Relaxed structures: I4/mmm Dy2O2Te(102) on Pnma Ca2Ge(001)

2 cells of Dy2O2Te(102) on 3 of Ca2Ge(001), with [010] along [100]; the film is strained by −1.1% and −2.3% in the plane and +1.1% along its normal. The learned potential PET-MAD placed the film on the substrate, for up to three pairs of terminations. DFT then relaxed up to 6 Å on each side of the interface, with the rest of the substrate held and the rest of the film rigid, and the same atoms of each slab alone.

The interface (60 Ca, 56 Dy, 30 Ge, 56 O and 28 Te atoms), relaxed in r2SCAN+rVV10:
230
Lattice="0 7.6155 0 -14.4684 0 0 0 0 60.48" pbc="T T F"
Ca -10.851 3.532 7.523
Ca -6.029 3.532 7.523
Ca -1.206 3.532 7.523
Ge -13.266 1.95 8.182
Ge -8.443 1.95 8.182
Ge -3.62 1.95 8.182
Ca -13.272 6.615 8.181
Ca -8.449 6.615 8.181
Ca -3.626 6.615 8.181
Ca -10.854 1.082 9.684
Ca -6.031 1.082 9.684
Ca -1.208 1.082 9.684
Ge -10.86 5.694 9.807
Ge -6.037 5.694 9.807
Ge -1.214 5.694 9.807
Ca -13.264 3.701 10.573
Ca -8.441 3.701 10.573
Ca -3.619 3.701 10.573
Ca -13.26 7.516 11.852
Ca -8.437 7.516 11.852
Ca -3.615 7.516 11.852
Ge -10.851 1.931 12.532
Ge -6.029 1.931 12.532
Ge -1.206 1.931 12.532
Ca -10.851 4.983 12.773
Ca -6.029 4.983 12.773
Ca -1.206 4.983 12.773
Ca -13.263 2.633 14.146
Ca -8.44 2.633 14.146
Ca -3.617 2.633 14.146
Ge -13.263 5.685 14.387
Ge -8.44 5.685 14.387
Ge -3.617 5.685 14.387
Ca -10.851 0.141 15.064
Ca -6.029 0.141 15.064
Ca -1.206 0.141 15.064
Ca -10.851 3.948 16.354
Ca -6.029 3.948 16.354
Ca -1.206 3.948 16.354
Ge -13.263 1.877 17.031
Ge -8.44 1.877 17.031
Ge -3.617 1.877 17.031
Ca -13.263 6.441 17.272
Ca -8.44 6.441 17.272
Ca -3.617 6.441 17.272
Ca -10.851 1.175 18.645
Ca -6.029 1.175 18.645
Ca -1.206 1.175 18.645
Ge -10.851 5.738 18.886
Ge -6.029 5.738 18.886
Ge -1.206 5.738 18.886
Ca -13.263 3.667 19.563
Ca -8.44 3.667 19.563
Ca -3.617 3.667 19.563
Ca -13.263 7.475 20.853
Ca -8.44 7.475 20.853
Ca -3.617 7.475 20.853
Ge -10.851 1.931 21.53
Ge -6.029 1.931 21.53
Ge -1.206 1.931 21.53
Ca -10.851 4.983 21.771
Ca -6.029 4.983 21.771
Ca -1.206 4.983 21.771
Ca -13.263 2.633 23.145
Ca -8.44 2.633 23.145
Ca -3.617 2.633 23.145
Ge -13.263 5.685 23.385
Ge -8.44 5.685 23.385
Ge -3.617 5.685 23.385
Ca -5.947 0.145 24.036
Ca -1.284 0.096 24.023
Ca -10.87 0.117 24.079
Ca -1.227 3.759 25.319
Ca -10.759 3.965 25.306
Ca -6.081 3.814 25.472
Ge -3.718 1.634 25.879
Ge -13.29 1.842 26.025
Ge -8.416 1.955 26.138
Ca -13.325 6.525 26.236
Ca -3.697 6.184 26.347
Ca -8.358 6.607 26.274
Ca -1.511 0.984 27.656
Ge -10.811 5.758 27.737
Ca -10.859 1.041 27.798
Ge -1.204 5.353 27.781
Ca -5.825 1.128 27.867
Ge -6.169 5.721 28.121
Ca -13.019 3.876 28.157
Ca -8.537 3.991 28.418
Ca -3.892 4.901 29.698
O -1.642 0.936 29.96
Dy -0.767 6.593 30.307
Dy -0.935 2.9 30.398
O -9.276 0.887 30.619
Te -12.79 1.048 30.58
O -9.146 4.36 30.601
Dy -10.069 6.421 30.684
O -2.001 4.751 30.901
Te -12.795 4.742 31.134
Dy -10.209 2.65 31.496
Te -4.764 2.58 31.797
Dy -7.401 0.743 31.872
Dy -7.309 4.559 31.875
O -8.362 6.44 32.309
O -8.288 2.658 32.51
O -1.127 2.695 32.527
O -1.065 6.66 32.523
Te -4.678 6.478 32.62
Dy -2.04 4.71 33.06
Dy -2.062 0.834 33.179
Dy -13.587 2.74 33.618
Dy -13.565 6.548 33.624
Te -10.934 0.748 34.122
O -7.305 0.759 34.104
O -7.278 4.584 34.111
O -0.101 0.837 34.194
O -0.109 4.643 34.179
Te -10.871 4.523 34.279
Dy -8.273 6.469 34.629
Dy -8.257 2.678 34.741
Dy -5.392 0.775 35.262
Dy -5.375 4.629 35.262
O -13.529 2.708 35.826
O -6.327 2.709 35.844
Te -2.691 2.704 35.838
O -13.529 6.516 35.826
O -6.327 6.517 35.844
Te -2.691 6.512 35.838
Dy -0.005 0.805 36.413
Dy -0.005 4.612 36.413
Dy -11.586 2.708 36.922
Dy -11.586 6.516 36.922
O -12.533 0.805 37.51
Te -8.896 0.8 37.504
O -5.266 0.804 37.492
O -12.533 4.613 37.51
Te -8.896 4.608 37.504
O -5.266 4.612 37.492
Dy -6.211 2.708 38.079
Dy -6.211 6.516 38.079
Dy -3.323 0.804 38.588
Dy -3.323 4.612 38.588
O -11.472 2.708 39.159
O -4.27 2.709 39.176
Te -0.633 2.704 39.17
O -11.472 6.516 39.159
O -4.27 6.517 39.176
Te -0.633 6.512 39.17
Dy -12.416 0.805 39.746
Dy -12.416 4.612 39.746
Dy -9.529 2.708 40.255
Dy -9.529 6.516 40.255
O -10.476 0.805 40.843
Te -6.839 0.8 40.837
O -3.209 0.804 40.825
O -10.476 4.613 40.843
Te -6.839 4.608 40.837
O -3.209 4.612 40.825
Dy -4.154 2.708 41.412
Dy -4.154 6.516 41.412
Dy -1.266 0.804 41.921
Dy -1.266 4.612 41.921
Te -13.045 2.704 42.503
O -9.414 2.708 42.491
O -2.213 2.709 42.509
Te -13.045 6.512 42.503
O -9.414 6.516 42.491
O -2.213 6.517 42.509
Dy -10.359 0.805 43.078
Dy -10.359 4.612 43.078
Dy -7.471 2.708 43.587
Dy -7.471 6.516 43.587
O -8.418 0.805 44.175
Te -4.782 0.8 44.17
O -1.152 0.804 44.158
O -8.418 4.613 44.175
Te -4.782 4.608 44.17
O -1.152 4.612 44.158
Dy -2.096 2.708 44.745
Dy -2.096 6.516 44.745
Dy -13.677 0.804 45.254
Dy -13.677 4.612 45.254
Te -10.987 2.704 45.836
O -7.357 2.708 45.824
O -0.156 2.709 45.842
Te -10.987 6.512 45.836
O -7.357 6.516 45.824
O -0.156 6.517 45.842
Dy -8.302 0.805 46.411
Dy -8.302 4.612 46.411
Dy -5.414 2.708 46.92
Dy -5.414 6.516 46.92
O -13.563 0.804 47.491
O -6.361 0.805 47.508
Te -2.725 0.8 47.502
O -13.563 4.612 47.491
O -6.361 4.613 47.508
Te -2.725 4.608 47.502
Dy -0.066 2.708 48.087
Dy -0.066 6.516 48.087
Dy -11.609 0.803 48.512
Dy -11.609 4.611 48.512
O -12.538 2.708 49.105
O -12.538 6.516 49.105
Te -8.951 2.705 49.182
O -5.289 2.708 49.176
Te -8.951 6.513 49.182
O -5.289 6.516 49.176
Dy -6.292 0.805 49.723
Dy -6.292 4.613 49.723
Dy -3.336 2.709 50.371
Dy -3.336 6.516 50.371
O -11.567 0.803 50.777
O -4.334 0.805 50.832
O -11.567 4.611 50.777
O -4.334 4.612 50.832
Te -0.677 0.803 50.874
Te -0.677 4.611 50.874
Dy -12.539 2.708 51.275
Dy -12.539 6.516 51.275
Dy -9.723 0.803 51.944
Dy -9.723 4.611 51.944
O -10.672 2.707 52.512
Te -7.071 2.709 52.543
O -10.672 6.514 52.512
Te -7.071 6.517 52.543
O -3.58 2.709 52.692
O -3.58 6.516 52.692
Dy -4.553 0.806 52.925
Dy -4.553 4.614 52.925

The strained slab of I4/mmm Dy2O2Te(102) alone (56 Dy, 56 O and 28 Te atoms), relaxed in r2SCAN+rVV10:
140
Lattice="0 7.6155 0 -14.4684 0 0 0 0 35.84" pbc="T T F"
Dy -0.839 2.686 6.672
Dy -0.839 6.494 6.672
O -1.819 0.782 6.919
O -1.819 4.59 6.919
Te -12.807 0.783 7.023
Te -12.807 4.591 7.023
O -9.181 0.782 7.073
O -9.181 4.59 7.073
Dy -10.127 2.687 7.641
Dy -10.127 6.494 7.641
Dy -7.32 0.782 8.315
Dy -7.32 4.59 8.315
Te -4.745 2.687 8.713
Te -4.745 6.494 8.713
O -8.299 2.686 8.818
O -1.058 2.686 8.752
O -8.299 6.494 8.818
O -1.058 6.494 8.752
Dy -2.073 0.782 9.194
Dy -2.073 4.59 9.194
Dy -13.586 2.685 9.866
Dy -13.586 6.493 9.866
Te -10.916 0.781 10.4
O -0.119 0.781 10.412
Te -10.916 4.589 10.4
O -0.119 4.589 10.412
O -7.33 0.782 10.482
O -7.33 4.59 10.482
Dy -8.258 2.686 11.073
Dy -8.258 6.493 11.073
Dy -5.335 0.781 11.5
Dy -5.335 4.589 11.5
O -13.511 2.685 12.08
O -6.309 2.686 12.097
Te -2.673 2.681 12.091
O -13.511 6.492 12.08
O -6.309 6.493 12.097
Te -2.673 6.488 12.091
Dy -14.456 0.781 12.667
Dy -14.456 4.589 12.667
Dy -11.568 2.685 13.176
Dy -11.568 6.492 13.176
O -5.248 0.781 13.746
O -5.248 4.588 13.746
O -12.515 0.782 13.764
Te -8.878 0.777 13.758
O -12.515 4.589 13.764
Te -8.878 4.584 13.758
Dy -6.193 2.685 14.333
Dy -6.193 6.493 14.333
Dy -3.305 0.781 14.842
Dy -3.305 4.588 14.842
O -11.454 2.685 15.412
O -4.252 2.686 15.43
Te -0.616 2.681 15.424
O -11.454 6.492 15.412
O -4.252 6.493 15.43
Te -0.616 6.488 15.424
Dy -12.399 0.781 15.999
Dy -12.399 4.589 15.999
Dy -9.511 2.685 16.509
Dy -9.511 6.492 16.509
O -10.458 0.782 17.096
Te -6.821 0.777 17.09
O -3.191 0.781 17.079
O -10.458 4.589 17.096
Te -6.821 4.584 17.09
O -3.191 4.588 17.079
Dy -4.136 2.685 17.666
Dy -4.136 6.493 17.666
Dy -1.248 0.781 18.175
Dy -1.248 4.588 18.175
O -9.396 2.685 18.745
O -9.396 6.492 18.745
Te -13.027 2.681 18.757
O -2.195 2.686 18.763
Te -13.027 6.488 18.757
O -2.195 6.493 18.763
Dy -10.341 0.781 19.332
Dy -10.341 4.589 19.332
Dy -7.454 2.685 19.841
Dy -7.454 6.492 19.841
O -8.401 0.782 20.429
Te -4.764 0.777 20.423
O -1.134 0.781 20.412
O -8.401 4.589 20.429
Te -4.764 4.584 20.423
O -1.134 4.588 20.412
Dy -2.079 2.685 20.998
Dy -2.079 6.493 20.998
Dy -13.659 0.781 21.508
Dy -13.659 4.588 21.508
Te -10.97 2.681 22.09
O -7.339 2.685 22.078
O -0.138 2.686 22.095
Te -10.97 6.488 22.09
O -7.339 6.492 22.078
O -0.138 6.493 22.095
Dy -8.284 0.781 22.665
Dy -8.284 4.589 22.665
Dy -5.396 2.685 23.174
Dy -5.396 6.492 23.174
O -13.545 0.781 23.744
O -13.545 4.588 23.744
O -6.343 0.782 23.762
Te -2.707 0.777 23.756
O -6.343 4.589 23.762
Te -2.707 4.584 23.756
Dy -0.049 2.685 24.341
Dy -0.049 6.493 24.341
Dy -11.591 0.78 24.766
Dy -11.591 4.588 24.766
O -12.52 2.685 25.358
Te -8.933 2.682 25.436
O -5.271 2.685 25.429
O -12.52 6.492 25.358
Te -8.933 6.49 25.436
O -5.271 6.493 25.429
Dy -6.274 0.782 25.977
Dy -6.274 4.59 25.977
Dy -3.318 2.685 26.625
Dy -3.318 6.493 26.625
O -11.549 0.78 27.031
O -11.549 4.587 27.031
O -4.316 0.781 27.086
Te -0.659 0.78 27.128
O -4.316 4.589 27.086
Te -0.659 4.587 27.128
Dy -12.521 2.685 27.528
Dy -12.521 6.493 27.528
Dy -9.705 0.78 28.197
Dy -9.705 4.588 28.197
O -10.654 2.683 28.766
Te -7.053 2.686 28.797
O -10.654 6.491 28.766
Te -7.053 6.494 28.797
O -3.562 2.685 28.946
O -3.562 6.493 28.946
Dy -4.535 0.783 29.178
Dy -4.535 4.591 29.178
